Relaxed structures: F-43m InP(111)A on R-3c Al2O3(0001)

4 cells of InP(111)A on 3 of Al2O3(0001), with [10-1] along [10-10]; the film is strained by −1.2% and −1.2% in the plane and +0.8% along its normal. The learned potential PET-MAD placed the film on the substrate, for up to three pairs of terminations. DFT then relaxed up to 6 Å on each side of the interface, with the rest of the substrate held and the rest of the film rigid, and the same atoms of each slab alone.

The interface (48 Al, 28 In, 72 O and 28 P atoms), relaxed in r2SCAN+rVV10:
176
Lattice="0 8.2256 0 -7.1236 -4.1128 0 0 0 56" pbc="T T F"
Al -2.374 -1.37 7.297
Al -4.748 2.742 7.297
Al 0.001 2.742 7.297
O -6.32 -2.845 7.49
O -4.053 -1.332 7.489
O -6.249 0.062 7.49
O -1.5 0.062 7.49
O -3.945 1.268 7.49
O -6.427 2.781 7.489
O -1.678 2.781 7.489
O -3.874 4.175 7.49
O -1.571 5.381 7.49
Al -2.374 1.37 8.372
Al -4.749 5.483 8.372
Al 0 5.483 8.372
Al -4.749 0 8.636
Al 0 0 8.636
Al -2.374 4.112 8.636
O -5.489 -1.463 9.636
O -3.112 0.089 9.636
O -5.646 1.371 9.637
O -0.896 1.371 9.637
O -3.115 2.649 9.636
O -5.486 4.202 9.636
O -0.737 4.202 9.636
O -3.271 5.484 9.637
O -0.74 6.762 9.636
Al -4.749 2.741 10.511
Al 0 2.741 10.511
Al -2.374 6.854 10.511
Al -4.749 -2.742 10.968
Al -2.375 1.371 10.968
Al 0 5.484 10.968
O -6.396 -2.631 11.814
O -3.829 -1.371 11.814
O -6.396 -0.111 11.814
O -1.647 -0.111 11.814
O -4.022 1.482 11.814
O -6.203 2.742 11.814
O -1.454 2.742 11.814
O -4.022 4.001 11.814
O -1.647 5.595 11.814
Al -4.749 0 12.652
Al 0 0 12.652
Al -2.374 4.113 12.652
Al -2.374 -1.371 13.134
Al -4.749 2.742 13.134
Al 0 2.742 13.134
O -5.476 -1.259 13.972
O -3.295 0 13.972
O -5.476 1.26 13.972
O -0.727 1.259 13.972
O -3.102 2.853 13.972
O -5.669 4.113 13.972
O -0.92 4.113 13.972
O -3.102 5.372 13.972
O -0.727 6.966 13.972
Al -4.749 -2.742 14.81
Al -2.374 1.371 14.81
Al 0 5.484 14.81
Al -4.749 0 15.293
Al 0 0 15.293
Al -2.374 4.113 15.293
O -6.203 -2.742 16.131
O -4.022 -1.482 16.131
O -6.396 0.111 16.131
O -1.647 0.111 16.131
O -3.829 1.371 16.131
O -6.396 2.63 16.131
O -1.647 2.631 16.131
O -4.022 4.224 16.131
O -1.454 5.484 16.131
Al -2.374 -1.371 16.969
Al -4.749 2.742 16.969
Al 0 2.742 16.969
Al -4.749 -2.742 17.452
Al -2.374 1.371 17.452
Al 0 5.484 17.452
O -5.669 -1.371 18.29
O -3.102 -0.111 18.29
O -5.476 1.482 18.29
O -0.727 1.482 18.29
O -3.295 2.742 18.29
O -5.476 4.001 18.29
O -0.727 4.001 18.29
O -3.102 5.595 18.29
O -0.92 6.855 18.29
Al -7.121 -4.103 19.145
Al -4.759 -0.002 19.146
Al -2.368 4.105 19.145
Al -2.374 -1.371 19.572
Al -4.749 2.742 19.568
Al 0 2.742 19.618
O -6.386 -2.855 20.445
O -6.208 0.01 20.444
O -1.654 2.845 20.445
O -3.989 -1.275 20.483
O -1.485 -0.021 20.482
O -4.017 1.309 20.5
O -6.356 2.823 20.5
O -3.874 4.091 20.501
O -1.65 5.409 20.482
Al -4.773 -2.734 21.489
Al -7.119 1.346 21.489
Al -2.356 1.387 21.489
Al -7.122 -4.094 21.753
Al -4.767 -0.009 21.753
Al -2.358 4.102 21.753
Al -4.749 2.742 22.523
O -5.472 -1.416 22.581
Al -2.375 -1.371 22.59
O -3.185 0.108 22.62
O -5.627 1.299 22.639
O -0.865 1.333 22.579
O -3.06 2.704 22.638
O -5.56 4.224 22.639
O -0.787 4.195 22.581
O -3.252 5.413 22.62
O -0.688 6.816 22.62
Al 0 2.742 23.049
P -0.011 2.733 25.406
In -6.026 -3.269 26.825
In -6.042 0.517 26.823
In -2.202 2.745 26.825
P -4.761 2.733 27.457
In -2.369 -1.349 27.718
P -4.786 -1.372 28.039
P -1.182 4.77 28.038
P -1.161 0.74 28.058
In -4.756 2.744 30.267
In -4.752 -1.371 30.555
In -1.197 0.682 30.568
In -1.197 4.803 30.554
P -3.57 0.685 31.37
P -0.008 2.742 31.37
P -3.57 4.798 31.37
P -0.008 6.854 31.37
In -3.57 0.685 33.917
In -0.008 2.741 33.917
In -3.57 4.798 33.917
In -0.008 6.854 33.917
P -5.944 -3.427 34.795
P -2.382 -1.371 34.795
P -5.944 0.685 34.795
P -2.382 2.742 34.795
In -5.944 -3.428 37.342
In -2.382 -1.371 37.342
In -5.944 0.685 37.342
In -2.382 2.741 37.342
P -4.757 -1.371 38.22
P -1.195 0.685 38.22
P -4.757 2.742 38.22
P -1.195 4.798 38.22
In -4.757 -1.371 40.767
In -1.195 0.685 40.767
In -4.757 2.741 40.767
In -1.195 4.798 40.767
P -3.57 0.685 41.645
P -0.008 2.742 41.645
P -3.57 4.798 41.645
P -0.008 6.854 41.645
In -3.592 0.688 44.197
In -0.007 2.757 44.197
In -3.575 4.802 44.188
In -0.007 6.844 44.198
P -5.969 -3.425 45.078
P -2.377 -1.348 45.079
P -5.95 0.688 45.05
P -2.379 2.726 45.078
In -5.958 0.681 47.606
In -2.603 3.098 47.593
In -5.53 4.791 47.592
In -2.597 6.497 47.595
P -4.797 -1.323 48.709
P -4.797 2.684 48.715
P -1.148 4.795 48.711

The strained slab of F-43m InP(111)A alone (28 In and 28 P atoms), relaxed in r2SCAN+rVV10:
56
Lattice="0 8.2256 0 -7.1236 -4.1128 0 0 0 38.4" pbc="T T F"
P -3.579 0.677 7.416
In -2.502 -1.167 9.027
In -5.714 0.688 9.028
In -2.513 2.52 9.028
P -1.206 4.787 9.64
In -5.938 -3.41 9.99
P -4.731 -1.318 10.283
P -1.234 0.679 10.266
P -4.748 2.709 10.266
In -1.201 4.799 12.455
In -4.766 -1.375 12.792
In -1.197 0.685 12.782
In -4.766 2.746 12.782
P -3.577 0.685 13.586
P -0.015 2.741 13.586
P -3.577 4.798 13.586
P -0.015 6.854 13.586
In -3.577 0.685 16.133
In -0.015 2.741 16.133
In -3.577 4.797 16.133
In -0.015 6.854 16.133
P -5.951 -3.428 17.012
P -2.39 -1.371 17.012
P -5.951 0.685 17.012
P -2.39 2.741 17.012
In -5.951 -3.428 19.558
In -2.39 -1.372 19.558
In -5.951 0.685 19.558
In -2.39 2.741 19.558
P -4.764 -1.371 20.437
P -1.202 0.685 20.437
P -4.764 2.741 20.437
P -1.202 4.798 20.437
In -4.764 -1.372 22.983
In -1.202 0.685 22.983
In -4.764 2.741 22.983
In -1.202 4.797 22.983
P -3.577 0.685 23.862
P -0.015 2.741 23.862
P -3.577 4.798 23.862
P -0.015 6.854 23.862
In -3.6 0.687 26.413
In -0.014 2.756 26.414
In -3.582 4.802 26.404
In -0.014 6.843 26.414
P -5.977 -3.426 27.294
P -2.385 -1.349 27.295
P -5.958 0.687 27.267
P -2.386 2.726 27.294
In -5.966 0.68 29.823
In -2.61 3.097 29.809
In -5.537 4.79 29.808
In -2.604 6.497 29.811
P -4.804 -1.324 30.925
P -4.804 2.683 30.931
P -1.156 4.794 30.928
